Relaxed structures from a DFT study of these cases:
- a single Al adatom on bare TiN(111), ending in Ti
- a 2-atom Al cluster on bare TiN(111), ending in Ti
- a 3-atom Al cluster on bare TiN(111), ending in Ti
- a 4-atom Al cluster on bare TiN(111), ending in Ti
- a 5-atom Al cluster on bare TiN(111), ending in Ti
- a 6-atom Al cluster on bare TiN(111), ending in Ti

They can include metastable forms and reference structures, such as a clean host or a free molecule. Learned potentials proposed many of the starting structures, and made any amorphous part.

A slab (Al4N36O12Ti48), relaxed in PBEsol with the first 48 atoms held:
100
Lattice="10.3475 0 0 -5.1737 8.9612 0 0 0 26.7" pbc="T T F"
O 1.725 0 2
O 6.898 0 2
O -0.862 1.494 2
O 4.311 1.494 2
O 1.725 2.987 2
O 6.898 2.987 2
O -0.862 4.481 2
O 4.311 4.481 2
O -3.449 5.974 2
O 1.725 5.974 2
O -0.862 7.468 2
O 4.311 7.468 2
Ti 3.449 0 2.95
Ti 8.623 0 2.95
Ti 0.862 1.494 2.95
Ti 6.036 1.494 2.95
Ti -1.725 2.987 2.95
Ti 3.449 2.987 2.95
Ti 0.862 4.481 2.95
Ti 6.036 4.481 2.95
Ti -1.725 5.974 2.95
Ti 3.449 5.974 2.95
Ti -4.312 7.468 2.95
Ti 0.862 7.468 2.95
N 0 0 4.17
N 5.174 0 4.17
N 2.587 1.494 4.17
N 7.761 1.494 4.17
N 0 2.987 4.17
N 5.174 2.987 4.17
N -2.587 4.481 4.17
N 2.587 4.481 4.17
N 0 5.974 4.17
N 5.174 5.974 4.17
N -2.587 7.468 4.17
N 2.587 7.468 4.17
Ti 1.725 0 5.389
Ti 6.898 0 5.389
Ti -0.862 1.494 5.389
Ti 4.311 1.494 5.389
Ti 1.725 2.987 5.389
Ti 6.898 2.987 5.389
Ti -0.862 4.481 5.389
Ti 4.311 4.481 5.389
Ti -3.449 5.974 5.389
Ti 1.725 5.974 5.389
Ti -0.862 7.468 5.389
Ti 4.311 7.468 5.389
N 3.449 0.002 6.61
N 8.616 0.004 6.605
N 0.866 1.499 6.608
N 6.031 1.495 6.615
N -1.722 2.988 6.611
N 3.456 2.991 6.613
N 0.871 4.485 6.616
N 6.042 4.48 6.614
N -1.721 5.97 6.612
N 3.45 5.977 6.61
N -4.311 7.469 6.608
N 0.856 7.466 6.611
Ti 10.335 0.007 7.811
Ti 2.593 1.499 7.833
Ti 7.751 1.504 7.837
Ti 0.008 2.998 7.841
Ti 2.602 4.483 7.848
Ti 5.174 5.965 7.834
Ti -2.583 7.461 7.828
Ti 2.583 7.47 7.832
Ti -0.014 8.958 7.841
Ti 5.178 2.994 7.857
Ti -2.578 4.476 7.85
Ti -0.001 5.969 7.85
N 1.726 0 9.027
N 6.884 0.006 9.039
N 9.472 1.512 9.027
N 4.295 7.474 9.026
N 4.323 1.51 9.064
N 1.735 3.002 9.062
N 6.9 2.986 9.088
N -0.849 4.469 9.088
N 4.325 4.487 9.088
N -3.439 5.962 9.054
N 1.728 5.972 9.07
N -0.865 7.45 9.06
Ti 8.63 0.021 10.132
Ti 0.839 1.488 10.122
Ti 6.017 7.471 10.105
Ti -1.705 8.96 10.142
Ti 6.041 1.477 10.173
Ti -1.713 2.977 10.161
Ti 3.446 2.974 10.154
Ti 0.891 4.485 10.181
Ti 6.048 4.496 10.165
Ti -1.735 5.987 10.151
Ti 3.446 6.004 10.157
Ti 0.879 7.475 10.161
Al 2.637 7.733 12.244
Al 2.388 1.297 12.265
Al -2.795 7.645 12.253
Al 5.132 8.946 12.294

A slab (Al4N36O12Ti48, net moment 1.3 μB), relaxed in PBEsol with the first 48 atoms held:
100
Lattice="10.3475 0 0 -5.1737 8.9612 0 0 0 26.7" pbc="T T F"
O 1.725 0 2
O 6.898 0 2
O -0.862 1.494 2
O 4.311 1.494 2
O 1.725 2.987 2
O 6.898 2.987 2
O -0.862 4.481 2
O 4.311 4.481 2
O -3.449 5.974 2
O 1.725 5.974 2
O -0.862 7.468 2
O 4.311 7.468 2
Ti 3.449 0 2.95
Ti 8.623 0 2.95
Ti 0.862 1.494 2.95
Ti 6.036 1.494 2.95
Ti -1.725 2.987 2.95
Ti 3.449 2.987 2.95
Ti 0.862 4.481 2.95
Ti 6.036 4.481 2.95
Ti -1.725 5.974 2.95
Ti 3.449 5.974 2.95
Ti -4.312 7.468 2.95
Ti 0.862 7.468 2.95
N 0 0 4.17
N 5.174 0 4.17
N 2.587 1.494 4.17
N 7.761 1.494 4.17
N 0 2.987 4.17
N 5.174 2.987 4.17
N -2.587 4.481 4.17
N 2.587 4.481 4.17
N 0 5.974 4.17
N 5.174 5.974 4.17
N -2.587 7.468 4.17
N 2.587 7.468 4.17
Ti 1.725 0 5.389
Ti 6.898 0 5.389
Ti -0.862 1.494 5.389
Ti 4.311 1.494 5.389
Ti 1.725 2.987 5.389
Ti 6.898 2.987 5.389
Ti -0.862 4.481 5.389
Ti 4.311 4.481 5.389
Ti -3.449 5.974 5.389
Ti 1.725 5.974 5.389
Ti -0.862 7.468 5.389
Ti 4.311 7.468 5.389
N 3.442 0.001 6.607
N 0.85 1.494 6.613
N 6.032 1.494 6.599
N -1.724 2.993 6.611
N 3.442 2.988 6.608
N 0.864 4.476 6.616
N 6.043 4.49 6.611
N -1.717 5.98 6.613
N 3.457 5.971 6.613
N -4.31 7.474 6.615
N 0.87 7.46 6.611
N 3.45 8.957 6.612
Ti 2.575 1.494 7.836
Ti 7.758 1.493 7.824
Ti -0.012 2.988 7.85
Ti 5.167 3.003 7.805
Ti -2.576 4.495 7.843
Ti 2.585 4.484 7.846
Ti 0.014 5.965 7.849
Ti -2.588 7.466 7.846
Ti 2.599 7.455 7.845
Ti -0.008 8.946 7.805
Ti 10.335 0 7.851
Ti 5.187 5.984 7.85
N 4.281 1.495 9.007
N 6.903 3.004 9.025
N 1.729 8.946 9.028
N 1.706 0.004 9.06
N 9.466 1.494 9.082
N 1.707 2.986 9.06
N -0.85 4.492 9.084
N 4.326 4.499 9.058
N -3.435 5.992 9.09
N 1.739 5.959 9.089
N -0.848 7.452 9.057
N 4.323 7.461 9.086
Ti 6.013 1.496 10.048
Ti 3.456 2.998 10.143
Ti 6.049 4.463 10.147
Ti 0.872 7.489 10.145
Ti -1.718 8.955 10.143
Ti 8.595 0.011 10.167
Ti 0.872 1.496 10.17
Ti 8.597 2.984 10.159
Ti 0.873 4.465 10.169
Ti -1.699 5.98 10.164
Ti 3.475 5.974 10.166
Ti -4.302 7.489 10.17
Al 7.5 1.538 12.243
Al 5.118 0.139 12.279
Al 2.8 1.497 12.258
Al 5.111 2.884 12.284

A slab (Al4N36O12Ti48, net moment 2.7 μB), relaxed in PBEsol with the first 48 atoms held:
100
Lattice="10.3475 0 0 -5.1737 8.9612 0 0 0 26.7" pbc="T T F"
O 1.725 0 2
O 6.898 0 2
O -0.862 1.494 2
O 4.311 1.494 2
O 1.725 2.987 2
O 6.898 2.987 2
O -0.862 4.481 2
O 4.311 4.481 2
O -3.449 5.974 2
O 1.725 5.974 2
O -0.862 7.468 2
O 4.311 7.468 2
Ti 3.449 0 2.95
Ti 8.623 0 2.95
Ti 0.862 1.494 2.95
Ti 6.036 1.494 2.95
Ti -1.725 2.987 2.95
Ti 3.449 2.987 2.95
Ti 0.862 4.481 2.95
Ti 6.036 4.481 2.95
Ti -1.725 5.974 2.95
Ti 3.449 5.974 2.95
Ti -4.312 7.468 2.95
Ti 0.862 7.468 2.95
N 0 0 4.17
N 5.174 0 4.17
N 2.587 1.494 4.17
N 7.761 1.494 4.17
N 0 2.987 4.17
N 5.174 2.987 4.17
N -2.587 4.481 4.17
N 2.587 4.481 4.17
N 0 5.974 4.17
N 5.174 5.974 4.17
N -2.587 7.468 4.17
N 2.587 7.468 4.17
Ti 1.725 0 5.389
Ti 6.898 0 5.389
Ti -0.862 1.494 5.389
Ti 4.311 1.494 5.389
Ti 1.725 2.987 5.389
Ti 6.898 2.987 5.389
Ti -0.862 4.481 5.389
Ti 4.311 4.481 5.389
Ti -3.449 5.974 5.389
Ti 1.725 5.974 5.389
Ti -0.862 7.468 5.389
Ti 4.311 7.468 5.389
N 3.442 0 6.614
N 0.853 1.488 6.615
N 6.036 1.494 6.603
N -1.729 2.993 6.604
N 3.447 2.981 6.604
N 0.862 4.481 6.609
N 6.04 4.487 6.614
N -1.725 5.985 6.615
N 3.459 5.969 6.615
N -4.311 7.468 6.619
N 0.869 7.469 6.604
N 3.453 8.955 6.614
Ti 5.165 0.01 7.823
Ti 2.566 1.482 7.838
Ti 7.757 1.482 7.823
Ti 0.003 2.997 7.832
Ti 5.186 2.99 7.823
Ti -2.586 4.505 7.838
Ti 2.577 4.479 7.832
Ti 0.007 5.967 7.832
Ti 2.607 7.456 7.838
Ti 5.186 5.973 7.863
Ti -2.592 7.479 7.864
Ti 5.167 8.951 7.864
N 4.306 1.493 9.025
N 6.9 2.993 9.026
N 1.728 8.958 9.025
N 1.719 0.001 9.099
N 9.482 1.478 9.065
N 1.694 2.985 9.061
N -0.849 4.508 9.061
N 4.327 4.487 9.065
N 1.742 5.949 9.061
N -3.446 5.979 9.098
N -0.875 7.479 9.065
N 4.314 7.463 9.099
Ti 3.449 2.978 10.075
Ti 8.615 2.993 10.076
Ti 0.871 7.473 10.075
Ti 3.486 0.039 10.199
Ti 8.571 0.012 10.199
Ti 0.845 1.496 10.169
Ti 6.036 1.494 10.151
Ti 6.051 4.431 10.199
Ti 0.862 4.481 10.156
Ti -1.714 5.988 10.169
Ti 3.456 5.959 10.169
Ti -4.311 7.468 10.169
Al 7.67 1.948 12.306
Al 4.824 2.68 12.306
Al 0.445 8.812 12.306
Al 6.035 1.495 14.209

A slab (Al4N36O12Ti48, net moment 4.4 μB), relaxed in r2SCAN+rVV10 with the first 48 atoms held:
100
Lattice="10.3475 0 0 -5.1737 8.9612 0 0 0 26.7" pbc="T T F"
O 1.725 0 2
O 6.898 0 2
O -0.862 1.494 2
O 4.311 1.494 2
O 1.725 2.987 2
O 6.898 2.987 2
O -0.862 4.481 2
O 4.311 4.481 2
O -3.449 5.974 2
O 1.725 5.974 2
O -0.862 7.468 2
O 4.311 7.468 2
Ti 3.449 0 2.95
Ti 8.623 0 2.95
Ti 0.862 1.494 2.95
Ti 6.036 1.494 2.95
Ti -1.725 2.987 2.95
Ti 3.449 2.987 2.95
Ti 0.862 4.481 2.95
Ti 6.036 4.481 2.95
Ti -1.725 5.974 2.95
Ti 3.449 5.974 2.95
Ti -4.312 7.468 2.95
Ti 0.862 7.468 2.95
N 0 0 4.17
N 5.174 0 4.17
N 2.587 1.494 4.17
N 7.761 1.494 4.17
N 0 2.987 4.17
N 5.174 2.987 4.17
N -2.587 4.481 4.17
N 2.587 4.481 4.17
N 0 5.974 4.17
N 5.174 5.974 4.17
N -2.587 7.468 4.17
N 2.587 7.468 4.17
Ti 1.725 0 5.389
Ti 6.898 0 5.389
Ti -0.862 1.494 5.389
Ti 4.311 1.494 5.389
Ti 1.725 2.987 5.389
Ti 6.898 2.987 5.389
Ti -0.862 4.481 5.389
Ti 4.311 4.481 5.389
Ti -3.449 5.974 5.389
Ti 1.725 5.974 5.389
Ti -0.862 7.468 5.389
Ti 4.311 7.468 5.389
N 3.442 0 6.621
N 0.853 1.493 6.628
N 6.032 1.494 6.612
N -1.724 2.991 6.626
N 3.442 2.987 6.621
N 0.861 4.476 6.632
N 6.041 4.489 6.625
N -1.72 5.979 6.628
N 3.453 5.97 6.629
N -4.313 7.473 6.632
N 0.868 7.459 6.625
N 3.45 8.957 6.627
Ti 5.167 3.003 7.828
Ti -0.008 8.946 7.828
Ti 10.338 0.004 7.879
Ti 2.579 1.493 7.862
Ti 7.759 1.493 7.852
Ti -0.009 2.983 7.877
Ti -2.58 4.49 7.865
Ti 2.583 4.483 7.872
Ti 0.007 5.965 7.874
Ti 5.181 5.983 7.875
Ti -2.591 7.465 7.873
Ti 2.595 7.459 7.866
N 4.28 1.494 9.032
N 1.709 0.003 9.089
N 9.468 1.493 9.114
N 1.709 2.985 9.087
N 6.902 3.003 9.053
N -0.855 4.489 9.096
N 4.325 4.499 9.083
N -3.439 5.987 9.097
N 1.736 5.962 9.097
N -0.85 7.45 9.082
N 4.318 7.461 9.099
N 1.73 8.945 9.056
Ti 6.014 1.493 10.094
Ti 8.596 0.007 10.227
Ti 0.878 1.495 10.233
Ti 3.458 2.998 10.2
Ti 8.598 2.984 10.219
Ti 0.866 4.469 10.233
Ti 6.051 4.463 10.203
Ti -1.711 5.975 10.232
Ti 3.464 5.973 10.233
Ti -4.309 7.48 10.233
Ti 0.874 7.484 10.2
Ti -1.716 8.949 10.201
Al 5.137 0.148 12.334
Al 2.831 1.494 12.324
Al 7.494 1.538 12.312
Al 5.128 2.867 12.339

A slab (Al4N36O12Ti48, net moment 2.7 μB), relaxed in RPBE with the first 48 atoms held:
100
Lattice="10.3475 0 0 -5.1737 8.9612 0 0 0 26.7" pbc="T T F"
O 1.725 0 2
O 6.898 0 2
O -0.862 1.494 2
O 4.311 1.494 2
O 1.725 2.987 2
O 6.898 2.987 2
O -0.862 4.481 2
O 4.311 4.481 2
O -3.449 5.974 2
O 1.725 5.974 2
O -0.862 7.468 2
O 4.311 7.468 2
Ti 3.449 0 2.95
Ti 8.623 0 2.95
Ti 0.862 1.494 2.95
Ti 6.036 1.494 2.95
Ti -1.725 2.987 2.95
Ti 3.449 2.987 2.95
Ti 0.862 4.481 2.95
Ti 6.036 4.481 2.95
Ti -1.725 5.974 2.95
Ti 3.449 5.974 2.95
Ti -4.312 7.468 2.95
Ti 0.862 7.468 2.95
N 0 0 4.17
N 5.174 0 4.17
N 2.587 1.494 4.17
N 7.761 1.494 4.17
N 0 2.987 4.17
N 5.174 2.987 4.17
N -2.587 4.481 4.17
N 2.587 4.481 4.17
N 0 5.974 4.17
N 5.174 5.974 4.17
N -2.587 7.468 4.17
N 2.587 7.468 4.17
Ti 1.725 0 5.389
Ti 6.898 0 5.389
Ti -0.862 1.494 5.389
Ti 4.311 1.494 5.389
Ti 1.725 2.987 5.389
Ti 6.898 2.987 5.389
Ti -0.862 4.481 5.389
Ti 4.311 4.481 5.389
Ti -3.449 5.974 5.389
Ti 1.725 5.974 5.389
Ti -0.862 7.468 5.389
Ti 4.311 7.468 5.389
N 6.032 1.494 6.648
N 3.443 0.001 6.656
N 0.851 1.494 6.661
N -1.725 2.991 6.659
N 3.443 2.986 6.656
N 0.863 4.477 6.664
N 6.041 4.488 6.659
N -1.72 5.978 6.661
N 3.454 5.971 6.662
N -4.311 7.472 6.665
N 0.868 7.46 6.659
N 3.449 8.958 6.66
Ti 10.336 0.002 7.93
Ti 2.578 1.493 7.918
Ti 7.758 1.493 7.908
Ti -0.011 2.985 7.929
Ti 5.167 3.001 7.885
Ti -2.579 4.49 7.921
Ti 2.584 4.484 7.926
Ti 0.009 5.966 7.928
Ti 5.183 5.983 7.929
Ti -2.59 7.464 7.926
Ti 2.596 7.458 7.922
Ti -0.008 8.948 7.885
N 4.283 1.494 9.115
N 6.901 3.001 9.132
N 1.728 8.947 9.135
N 1.708 0.002 9.166
N 9.468 1.493 9.187
N 1.708 2.986 9.165
N -0.852 4.49 9.178
N 4.323 4.497 9.161
N -3.439 5.988 9.184
N 1.736 5.96 9.184
N -0.851 7.452 9.16
N 4.32 7.46 9.181
Ti 6.014 1.493 10.205
Ti 8.597 0.008 10.32
Ti 0.871 1.494 10.325
Ti 3.456 2.996 10.299
Ti 8.599 2.984 10.312
Ti 0.868 4.466 10.322
Ti 6.047 4.462 10.299
Ti -1.704 5.976 10.319
Ti 3.47 5.973 10.32
Ti -4.307 7.484 10.323
Ti 0.871 7.485 10.296
Ti -1.718 8.952 10.3
Al 5.118 0.128 12.486
Al 2.792 1.495 12.47
Al 7.512 1.539 12.451
Al 5.109 2.889 12.492

A slab (Al4N36O12Ti48, net moment 4.7 μB), relaxed in r2SCAN+rVV10 with the first 48 atoms held:
100
Lattice="10.3475 0 0 -5.1737 8.9612 0 0 0 26.7" pbc="T T F"
O 1.725 0 2
O 6.898 0 2
O -0.862 1.494 2
O 4.311 1.494 2
O 1.725 2.987 2
O 6.898 2.987 2
O -0.862 4.481 2
O 4.311 4.481 2
O -3.449 5.974 2
O 1.725 5.974 2
O -0.862 7.468 2
O 4.311 7.468 2
Ti 3.449 0 2.95
Ti 8.623 0 2.95
Ti 0.862 1.494 2.95
Ti 6.036 1.494 2.95
Ti -1.725 2.987 2.95
Ti 3.449 2.987 2.95
Ti 0.862 4.481 2.95
Ti 6.036 4.481 2.95
Ti -1.725 5.974 2.95
Ti 3.449 5.974 2.95
Ti -4.312 7.468 2.95
Ti 0.862 7.468 2.95
N 0 0 4.17
N 5.174 0 4.17
N 2.587 1.494 4.17
N 7.761 1.494 4.17
N 0 2.987 4.17
N 5.174 2.987 4.17
N -2.587 4.481 4.17
N 2.587 4.481 4.17
N 0 5.974 4.17
N 5.174 5.974 4.17
N -2.587 7.468 4.17
N 2.587 7.468 4.17
Ti 1.725 0 5.389
Ti 6.898 0 5.389
Ti -0.862 1.494 5.389
Ti 4.311 1.494 5.389
Ti 1.725 2.987 5.389
Ti 6.898 2.987 5.389
Ti -0.862 4.481 5.389
Ti 4.311 4.481 5.389
Ti -3.449 5.974 5.389
Ti 1.725 5.974 5.389
Ti -0.862 7.468 5.389
Ti 4.311 7.468 5.389
N 0.854 1.486 6.63
N 6.036 1.494 6.615
N -1.729 2.994 6.618
N 3.446 2.981 6.618
N 0.862 4.481 6.623
N 6.039 4.489 6.628
N -1.727 5.985 6.63
N 3.46 5.971 6.63
N -4.311 7.468 6.64
N 0.87 7.468 6.618
N -1.733 8.96 6.628
N 3.455 8.955 6.628
Ti 5.16 0.009 7.844
Ti 7.76 1.477 7.844
Ti 5.188 2.995 7.844
Ti 2.568 1.477 7.863
Ti 0.008 2.994 7.855
Ti -2.592 4.506 7.863
Ti 2.577 4.484 7.855
Ti 0.002 5.964 7.855
Ti 5.184 5.968 7.898
Ti -2.586 7.48 7.898
Ti 2.611 7.46 7.863
Ti 5.163 8.956 7.897
N 4.307 1.492 9.041
N 6.899 2.992 9.041
N 1.728 8.958 9.041
N 1.727 0.003 9.125
N 9.486 1.475 9.095
N 1.697 2.984 9.071
N -0.851 4.506 9.071
N 4.328 4.491 9.095
N -3.448 5.971 9.125
N 1.741 5.952 9.071
N -0.879 7.477 9.095
N 4.308 7.468 9.125
Ti 3.447 2.977 10.11
Ti 8.615 2.995 10.11
Ti 0.873 7.471 10.11
Ti 0.854 1.505 10.234
Ti 6.036 1.494 10.195
Ti 0.862 4.481 10.223
Ti -1.711 5.976 10.234
Ti 3.443 5.962 10.234
Ti -4.311 7.468 10.238
Ti 8.555 0.017 10.282
Ti 3.498 0.051 10.283
Ti 6.056 4.414 10.283
Al 7.597 2.16 12.362
Al 4.677 2.512 12.362
Al 0.659 8.77 12.362
Al 6.035 1.494 14.24

A slab (Al4N36O12Ti48, net moment 3.8 μB), relaxed in RPBE with the first 48 atoms held:
100
Lattice="10.3475 0 0 -5.1737 8.9612 0 0 0 26.7" pbc="T T F"
O 1.725 0 2
O 6.898 0 2
O -0.862 1.494 2
O 4.311 1.494 2
O 1.725 2.987 2
O 6.898 2.987 2
O -0.862 4.481 2
O 4.311 4.481 2
O -3.449 5.974 2
O 1.725 5.974 2
O -0.862 7.468 2
O 4.311 7.468 2
Ti 3.449 0 2.95
Ti 8.623 0 2.95
Ti 0.862 1.494 2.95
Ti 6.036 1.494 2.95
Ti -1.725 2.987 2.95
Ti 3.449 2.987 2.95
Ti 0.862 4.481 2.95
Ti 6.036 4.481 2.95
Ti -1.725 5.974 2.95
Ti 3.449 5.974 2.95
Ti -4.312 7.468 2.95
Ti 0.862 7.468 2.95
N 0 0 4.17
N 5.174 0 4.17
N 2.587 1.494 4.17
N 7.761 1.494 4.17
N 0 2.987 4.17
N 5.174 2.987 4.17
N -2.587 4.481 4.17
N 2.587 4.481 4.17
N 0 5.974 4.17
N 5.174 5.974 4.17
N -2.587 7.468 4.17
N 2.587 7.468 4.17
Ti 1.725 0 5.389
Ti 6.898 0 5.389
Ti -0.862 1.494 5.389
Ti 4.311 1.494 5.389
Ti 1.725 2.987 5.389
Ti 6.898 2.987 5.389
Ti -0.862 4.481 5.389
Ti 4.311 4.481 5.389
Ti -3.449 5.974 5.389
Ti 1.725 5.974 5.389
Ti -0.862 7.468 5.389
Ti 4.311 7.468 5.389
N 0.855 1.487 6.663
N 6.036 1.494 6.65
N -1.729 2.993 6.652
N 3.446 2.981 6.652
N 0.862 4.481 6.656
N 6.039 4.488 6.662
N -1.726 5.984 6.663
N 3.458 5.971 6.663
N -4.312 7.468 6.67
N 0.869 7.469 6.652
N -1.732 8.96 6.662
N 3.454 8.956 6.662
Ti 5.163 0.009 7.902
Ti 2.569 1.481 7.917
Ti 7.759 1.48 7.902
Ti 0.006 2.995 7.91
Ti 5.187 2.993 7.902
Ti -2.589 4.503 7.917
Ti 2.577 4.482 7.91
Ti 0.004 5.965 7.91
Ti 5.184 5.971 7.947
Ti -2.589 7.478 7.947
Ti 2.607 7.458 7.917
Ti 5.166 8.954 7.947
N 4.308 1.492 9.127
N 6.898 2.991 9.127
N 1.728 8.959 9.127
N 1.723 0.001 9.201
N 9.485 1.477 9.169
N 1.696 2.985 9.156
N -0.849 4.507 9.156
N 4.326 4.489 9.169
N -3.448 5.975 9.201
N 1.741 5.95 9.156
N -0.876 7.476 9.169
N 4.312 7.466 9.201
Ti 3.446 2.978 10.213
Ti 8.617 2.995 10.214
Ti 0.872 7.469 10.214
Ti 0.85 1.499 10.325
Ti 6.036 1.494 10.304
Ti 0.862 4.481 10.314
Ti -1.714 5.983 10.325
Ti 3.451 5.961 10.325
Ti -4.312 7.468 10.325
Ti 3.486 0.042 10.366
Ti 8.568 0.012 10.365
Ti 6.053 4.428 10.365
Al 7.648 2.087 12.507
Al 4.716 2.593 12.506
Al 0.571 8.762 12.507
Al 6.036 1.494 14.429

A slab (Al5N36O12Ti48), relaxed in PBEsol with the first 48 atoms held:
101
Lattice="10.3475 0 0 -5.1737 8.9612 0 0 0 26.7" pbc="T T F"
O 1.725 0 2
O 6.898 0 2
O -0.862 1.494 2
O 4.311 1.494 2
O 1.725 2.987 2
O 6.898 2.987 2
O -0.862 4.481 2
O 4.311 4.481 2
O -3.449 5.974 2
O 1.725 5.974 2
O -0.862 7.468 2
O 4.311 7.468 2
Ti 3.449 0 2.95
Ti 8.623 0 2.95
Ti 0.862 1.494 2.95
Ti 6.036 1.494 2.95
Ti -1.725 2.987 2.95
Ti 3.449 2.987 2.95
Ti 0.862 4.481 2.95
Ti 6.036 4.481 2.95
Ti -1.725 5.974 2.95
Ti 3.449 5.974 2.95
Ti -4.312 7.468 2.95
Ti 0.862 7.468 2.95
N 0 0 4.17
N 5.174 0 4.17
N 2.587 1.494 4.17
N 7.761 1.494 4.17
N 0 2.987 4.17
N 5.174 2.987 4.17
N -2.587 4.481 4.17
N 2.587 4.481 4.17
N 0 5.974 4.17
N 5.174 5.974 4.17
N -2.587 7.468 4.17
N 2.587 7.468 4.17
Ti 1.725 0 5.389
Ti 6.898 0 5.389
Ti -0.862 1.494 5.389
Ti 4.311 1.494 5.389
Ti 1.725 2.987 5.389
Ti 6.898 2.987 5.389
Ti -0.862 4.481 5.389
Ti 4.311 4.481 5.389
Ti -3.449 5.974 5.389
Ti 1.725 5.974 5.389
Ti -0.862 7.468 5.389
Ti 4.311 7.468 5.389
N 3.454 0.008 6.608
N 0.864 1.496 6.611
N 6.036 1.5 6.616
N 3.45 2.996 6.614
N 8.624 2.978 6.614
N 0.862 4.474 6.616
N 6.037 4.479 6.611
N -1.719 5.966 6.608
N 3.444 5.975 6.613
N -4.307 7.468 6.603
N 0.86 7.468 6.61
N 3.444 8.96 6.613
Ti 5.182 0.007 7.845
Ti 10.344 0.004 7.825
Ti 2.587 1.502 7.844
Ti 7.76 4.473 7.844
Ti 0.009 5.967 7.845
Ti 5.17 5.97 7.825
Ti -2.562 7.468 7.803
Ti 2.576 7.468 7.846
Ti 7.758 1.484 7.852
Ti -0.002 2.974 7.85
Ti 5.172 2.999 7.85
Ti 2.585 4.49 7.851
N 1.739 0.015 9.021
N -3.435 5.96 9.021
N -0.834 7.468 9.041
N 4.298 7.468 9.045
N 6.883 0.004 9.091
N 4.319 1.511 9.063
N 9.469 1.479 9.07
N 1.728 2.999 9.071
N 6.901 2.975 9.071
N -0.855 4.463 9.063
N 4.296 4.495 9.069
N 1.709 5.97 9.092
Ti -1.718 5.989 10.137
Ti -4.293 7.468 10.075
Ti -1.718 8.946 10.137
Ti 0.847 1.487 10.161
Ti 6.027 1.51 10.178
Ti 3.43 2.979 10.165
Ti 8.604 2.995 10.165
Ti 0.853 4.464 10.178
Ti 6.021 4.487 10.161
Ti 3.465 5.986 10.153
Ti 0.856 7.468 10.156
Ti 3.465 8.95 10.153
Al 2.524 1.24 12.272
Al -2.65 4.735 12.272
Al 5.421 6.066 12.29
Al -2.521 7.468 12.326
Al -4.925 8.87 12.29

A slab (Al5N36O12Ti48, net moment 0.8 μB), relaxed in PBEsol with the first 48 atoms held:
101
Lattice="10.3475 0 0 -5.1737 8.9612 0 0 0 26.7" pbc="T T F"
O 1.725 0 2
O 6.898 0 2
O -0.862 1.494 2
O 4.311 1.494 2
O 1.725 2.987 2
O 6.898 2.987 2
O -0.862 4.481 2
O 4.311 4.481 2
O -3.449 5.974 2
O 1.725 5.974 2
O -0.862 7.468 2
O 4.311 7.468 2
Ti 3.449 0 2.95
Ti 8.623 0 2.95
Ti 0.862 1.494 2.95
Ti 6.036 1.494 2.95
Ti -1.725 2.987 2.95
Ti 3.449 2.987 2.95
Ti 0.862 4.481 2.95
Ti 6.036 4.481 2.95
Ti -1.725 5.974 2.95
Ti 3.449 5.974 2.95
Ti -4.312 7.468 2.95
Ti 0.862 7.468 2.95
N 0 0 4.17
N 5.174 0 4.17
N 2.587 1.494 4.17
N 7.761 1.494 4.17
N 0 2.987 4.17
N 5.174 2.987 4.17
N -2.587 4.481 4.17
N 2.587 4.481 4.17
N 0 5.974 4.17
N 5.174 5.974 4.17
N -2.587 7.468 4.17
N 2.587 7.468 4.17
Ti 1.725 0 5.389
Ti 6.898 0 5.389
Ti -0.862 1.494 5.389
Ti 4.311 1.494 5.389
Ti 1.725 2.987 5.389
Ti 6.898 2.987 5.389
Ti -0.862 4.481 5.389
Ti 4.311 4.481 5.389
Ti -3.449 5.974 5.389
Ti 1.725 5.974 5.389
Ti -0.862 7.468 5.389
Ti 4.311 7.468 5.389
N 3.449 0.006 6.611
N 0.852 1.485 6.612
N 6.041 1.491 6.603
N 3.44 2.991 6.605
N 8.622 2.982 6.602
N 0.857 4.484 6.612
N 6.034 4.484 6.605
N -1.723 5.984 6.606
N 3.451 5.974 6.618
N 0.875 7.472 6.612
N 6.035 7.466 6.617
N 3.456 8.948 6.619
Ti 5.175 -0.001 7.839
Ti 2.564 1.488 7.831
Ti 7.772 1.474 7.832
Ti 0 2.986 7.839
Ti 5.182 2.993 7.811
Ti 2.563 4.493 7.835
Ti 7.752 4.478 7.812
Ti 0.016 5.992 7.833
Ti -2.585 7.494 7.833
Ti 5.18 5.961 7.855
Ti 2.596 7.456 7.87
Ti 5.178 8.949 7.866
N 4.288 1.491 9.032
N 6.91 2.966 9.011
N -0.849 4.501 9.033
N 4.324 4.482 9.046
N 6.89 5.965 9.044
N 1.722 0.009 9.093
N 9.492 1.471 9.072
N 1.68 2.991 9.068
N 1.72 5.98 9.098
N -0.845 7.507 9.068
N 4.318 7.453 9.116
N 1.74 8.944 9.073
Ti 6.013 1.5 10.106
Ti -1.72 3.009 10.104
Ti 3.434 2.999 10.056
Ti -1.729 5.994 10.062
Ti 3.444 0.028 10.17
Ti 8.609 0.023 10.205
Ti 0.848 1.498 10.169
Ti 6.079 4.412 10.2
Ti 0.839 4.499 10.172
Ti 3.48 5.935 10.189
Ti 6.053 7.428 10.175
Ti 0.865 7.481 10.17
Al 7.383 2.14 12.302
Al 4.796 2.907 12.265
Al -2.279 4.733 12.268
Al 5.375 5.745 12.378
Al 6.345 3.967 14.032
